Relaxed point defects in Al2Si4O11 (P-1)

Each is one defect in a periodic cell, named by the atoms that it adds and removes. Nearby atoms may have rearranged, and its site needn't be the most stable one. Unless it was free, the lattice is the bulk crystal's, which may come from another functional.

Al in place of one Si atom (Al19O99Si35, charge -1), relaxed in r2SCAN+rVV10:
153
Lattice="1.9258 -9.2751 9.2187 3.6831 -8.9375 -9.172 13.0612 -4.5462 0.0517" pbc="T T T"
O 14.252 -13.179 -7.983
O 7.326 -11.197 -7.971
O 12.413 -11.189 -7.993
Si 9.356 -12.959 -6.391
Si 14.514 -12.895 -6.389
Si 6.943 -11.305 -6.371
Si 12.041 -11.317 -6.405
Al 6.659 -8.344 -6.28
O 5.435 -11.884 -6.209
O 10.567 -11.916 -6.167
O 15.676 -11.812 -6.185
O 14.86 -14.353 -5.756
O 7.987 -12.399 -5.756
O 13.141 -12.308 -5.752
O 12.13 -9.832 -5.758
O 5.151 -7.754 -5.658
O 7.089 -9.904 -5.65
O 3.748 -10.331 -3.362
O 7.271 -8.219 -3.355
O 6.228 -5.751 -3.366
O 12.686 -17.309 -3.316
O 6.443 -14.888 -3.322
O 11.625 -14.872 -3.323
O 4.8 -12.781 -3.338
O 9.981 -12.779 -3.326
O 15.166 -12.758 -3.323
O 8.942 -10.325 -3.343
O 14.106 -10.312 -3.339
O 12.446 -8.215 -3.339
O 3.639 -6.106 -2.967
O 8.815 -6.117 -2.965
O 9.034 -15.234 -2.915
O 14.222 -15.211 -2.921
O 6.344 -10.693 -2.917
O 11.529 -10.687 -2.925
Si 7.567 -15.85 -2.658
Si 12.757 -15.825 -2.668
Si 5.099 -14.24 -2.697
Si 10.277 -14.239 -2.686
Si 15.468 -14.219 -2.687
Si 4.871 -11.292 -2.702
Si 10.057 -11.291 -2.688
Si 15.237 -11.269 -2.684
Si 7.584 -9.683 -2.739
Si 12.76 -9.673 -2.705
Si 7.345 -6.728 -2.727
Si 12.527 -6.723 -2.702
Si 4.882 -5.11 -2.734
O 13.241 -18.52 -1.083
O 7.217 -15.972 -1.071
O 12.415 -15.945 -1.079
O 5.357 -13.992 -1.1
O 10.545 -13.983 -1.091
O 15.73 -13.964 -1.089
O 4.499 -11.418 -1.114
O 9.703 -11.414 -1.098
O 14.877 -11.392 -1.095
O 7.857 -9.426 -1.134
O 13.028 -9.417 -1.11
O 6.992 -6.861 -1.133
O 12.17 -6.847 -1.112
O 5.144 -4.871 -1.136
O 10.305 -4.874 -1.129
O 10.766 -18.178 -0.012
O 13.276 -13.63 0.047
Al 4.347 -12.814 0.04
Al 3.953 -9.963 0.025
Al 9.142 -9.963 0.034
O 5.401 -9.119 0.029
O 10.582 -9.104 0.04
Al 6.843 -8.263 0.014
Al 12.017 -8.24 0.042
Al 6.426 -5.42 0.022
Al 11.604 -5.388 0.032
O 7.861 -4.558 0.018
O 2.698 -4.531 -0.007
Al 4.141 -3.674 0.036
Al 9.295 -3.696 0.025
Al 14.516 -19.057 0.086
Al 9.313 -19.022 0.127
O 15.961 -18.207 0.089
Al 7.043 -17.376 0.103
Al 12.208 -17.338 0.076
Al 6.652 -14.532 0.076
Al 11.846 -14.502 0.073
O 8.083 -13.653 0.051
Al 9.531 -12.81 0.056
Al 14.719 -12.783 0.059
Al 14.324 -9.935 0.052
O 8.298 -17.942 1.219
O 13.501 -17.894 1.233
O 6.466 -15.907 1.233
O 11.701 -15.888 1.224
O 5.639 -13.322 1.204
O 10.841 -13.307 1.211
O 3.78 -11.354 1.179
O 8.975 -11.354 1.193
O 14.174 -11.332 1.204
O 2.943 -8.78 1.172
O 8.138 -8.785 1.183
O 13.304 -8.775 1.204
O 6.285 -6.825 1.171
O 11.46 -6.788 1.186
O 5.425 -4.274 1.182
Si 13.765 -17.638 2.831
Si 6.081 -16.042 2.831
Si 11.318 -15.977 2.829
Si 5.902 -13.079 2.803
Si 11.126 -13.045 2.804
Si 3.423 -11.481 2.769
Si 8.626 -11.485 2.784
Si 13.814 -11.434 2.795
Si 3.202 -8.529 2.77
Si 8.408 -8.537 2.78
Si 13.589 -8.496 2.797
Si 5.933 -6.951 2.761
Si 11.109 -6.906 2.778
O 7.154 -12.085 3.03
O 12.325 -11.99 3.026
O 4.461 -7.554 3.002
O 9.642 -7.528 3.013
O 15.025 -16.656 3.054
O 9.848 -16.454 3.111
O 6.169 -14.53 3.447
O 11.536 -14.472 3.433
O 4.559 -12.419 3.429
O 9.759 -12.44 3.436
O 14.922 -12.418 3.45
O 3.478 -9.991 3.407
O 8.713 -9.994 3.418
O 13.917 -9.952 3.435
O 7.057 -7.913 3.416
O 12.231 -7.872 3.431
O 6.031 -5.473 3.411
O 12.444 -16.971 3.466
O 5.449 -10.49 5.839
O 3.808 -8.388 5.847
O 13.329 -15.033 5.867
O 6.513 -12.921 5.858
O 11.683 -12.924 5.866
O 10.634 -10.478 5.861
O 2.86 -10.851 6.209
O 8.044 -10.825 6.256
O 13.228 -10.835 6.281
Si 11.979 -14.392 6.49
Si 6.575 -11.436 6.516
Si 11.757 -11.441 6.515
Si 4.101 -9.855 6.482
Si 9.288 -9.834 6.496
O 6.226 -11.567 8.099
O 11.396 -11.569 8.104
O 4.347 -9.63 8.07
O 14.935 -13.765 9.199
